Relaxed structures: Fr4RbBr5

Films of Fr4RbBr5 with (100) faces were cut to different thicknesses. Each has the bulk's composition, and bare surfaces. Indices refer to the conventional cell of the ordered crystal (Immm). The in-plane lattice was held at the bulk's, and all atoms relaxed.

The (100) surface of Fr4RbBr5 (Immm), 5.1 Å film, relaxed in HSE06:
20
Lattice="26.2085 0 0 0 7.4214 0 0 0 15.5535" pbc="T T F"
Fr 7.865 3.711 6.521
Fr 18.343 3.711 6.521
Br 7.813 0 6.619
Br 18.395 0 6.619
Fr 2.669 3.711 6.576
Fr 23.539 3.711 6.576
Br 2.612 0 6.67
Br 13.104 0 6.707
Br 23.597 0 6.67
Rb 13.104 3.711 6.908
Rb 0 0 8.646
Br 0 3.711 8.847
Br 5.291 3.711 8.935
Br 10.492 3.711 8.884
Br 15.716 3.711 8.884
Br 20.918 3.711 8.935
Fr 5.239 0 9.032
Fr 10.435 0 8.977
Fr 15.774 0 8.977
Fr 20.97 0 9.032

The (100) surface of Fr4RbBr5 (Immm), 5.1 Å film, relaxed in PBEsol:
20
Lattice="25.6481 0 0 0 7.2619 0 0 0 15.5535" pbc="T T F"
Fr 7.692 3.631 6.52
Fr 17.957 3.631 6.52
Br 7.644 0 6.639
Br 18.004 0 6.639
Fr 2.614 3.631 6.58
Fr 23.034 3.631 6.58
Br 2.569 0 6.69
Br 12.824 0 6.719
Br 23.079 0 6.69
Rb 12.824 3.631 6.9
Rb 0 0 8.653
Br 0 3.631 8.834
Br 5.18 3.631 8.914
Br 10.255 3.631 8.863
Br 15.393 3.631 8.863
Br 20.468 3.631 8.914
Fr 5.132 0 9.034
Fr 10.21 0 8.974
Fr 15.438 0 8.974
Fr 20.516 0 9.034

The (100) surface of Fr4RbBr5 (Immm), 5.1 Å film, relaxed in r2SCAN:
20
Lattice="26.1122 0 0 0 7.3836 0 0 0 15.5535" pbc="T T F"
Fr 2.679 3.692 6.535
Fr 7.84 3.692 6.483
Fr 18.272 3.692 6.483
Fr 23.434 3.692 6.535
Br 7.772 0 6.618
Br 18.34 0 6.618
Br 2.607 0 6.668
Br 13.056 0 6.73
Br 23.505 0 6.668
Rb 13.056 3.692 6.892
Rb 0 0 8.661
Br 0 3.692 8.824
Br 5.284 3.692 8.936
Br 10.449 3.692 8.885
Br 15.663 3.692 8.885
Br 20.828 3.692 8.936
Fr 10.378 0 9.019
Fr 15.735 0 9.019
Fr 5.216 0 9.071
Fr 20.896 0 9.071

The (100) surface of Fr4RbBr5 (Immm), 7.7 Å film, relaxed in HSE06:
30
Lattice="26.2085 0 0 0 7.4214 0 0 0 18.1069" pbc="T T F"
Br 7.829 0 6.474
Br 13.104 0 6.527
Br 18.379 0 6.474
Fr 2.588 3.711 6.531
Fr 7.898 3.711 6.494
Fr 18.311 3.711 6.494
Fr 23.621 3.711 6.531
Br 2.464 0 6.611
Br 23.745 0 6.611
Rb 13.104 3.711 6.746
Rb 0 0 9.053
Fr 5.19 0 9.053
Fr 10.461 0 9.053
Fr 15.748 0 9.053
Fr 21.019 0 9.053
Br 0 3.711 9.053
Br 5.281 3.711 9.053
Br 10.597 3.711 9.053
Br 15.611 3.711 9.053
Br 20.927 3.711 9.053
Rb 13.104 3.711 11.361
Br 2.464 0 11.496
Br 23.745 0 11.496
Br 7.829 0 11.632
Br 13.104 0 11.58
Br 18.379 0 11.632
Fr 2.588 3.711 11.576
Fr 7.898 3.711 11.613
Fr 18.311 3.711 11.613
Fr 23.621 3.711 11.576

The (100) surface of Fr4RbBr5 (Immm), 7.7 Å film, relaxed in PBEsol:
30
Lattice="25.6481 0 0 0 7.2619 0 0 0 18.1069" pbc="T T F"
Br 7.662 0 6.527
Br 17.986 0 6.527
Br 2.406 0 6.649
Br 12.824 0 6.563
Br 23.242 0 6.649
Fr 2.536 3.631 6.575
Fr 7.731 3.631 6.552
Fr 17.917 3.631 6.552
Fr 23.112 3.631 6.575
Rb 12.824 3.631 6.765
Rb 0 0 9.053
Fr 5.075 0 9.053
Fr 10.245 0 9.053
Fr 15.403 0 9.053
Fr 20.573 0 9.053
Br 0 3.631 9.053
Br 5.162 3.631 9.053
Br 10.369 3.631 9.053
Br 15.279 3.631 9.053
Br 20.486 3.631 9.053
Rb 12.824 3.631 11.341
Br 2.406 0 11.458
Br 12.824 0 11.544
Br 23.242 0 11.458
Fr 2.536 3.631 11.532
Fr 23.112 3.631 11.532
Br 7.662 0 11.58
Br 17.986 0 11.58
Fr 7.731 3.631 11.554
Fr 17.917 3.631 11.554

The (100) surface of Fr4RbBr5 (Immm), 7.7 Å film, relaxed in r2SCAN:
30
Lattice="26.1122 0 0 0 7.3836 0 0 0 18.1069" pbc="T T F"
Br 7.797 0 6.474
Br 13.056 0 6.525
Br 18.316 0 6.474
Fr 2.581 3.692 6.52
Fr 7.875 3.692 6.491
Fr 18.237 3.692 6.491
Fr 23.532 3.692 6.52
Br 2.439 0 6.619
Br 23.674 0 6.619
Rb 13.056 3.692 6.731
Rb 0 0 9.053
Fr 5.166 0 9.053
Fr 10.42 0 9.053
Fr 15.692 0 9.053
Fr 20.946 0 9.053
Br 0 3.692 9.053
Br 5.264 3.692 9.053
Br 10.572 3.692 9.053
Br 15.54 3.692 9.053
Br 20.849 3.692 9.053
Rb 13.056 3.692 11.376
Br 2.439 0 11.488
Br 23.674 0 11.488
Br 7.797 0 11.633
Br 13.056 0 11.582
Br 18.316 0 11.633
Fr 2.581 3.692 11.587
Fr 7.875 3.692 11.615
Fr 18.237 3.692 11.615
Fr 23.532 3.692 11.587
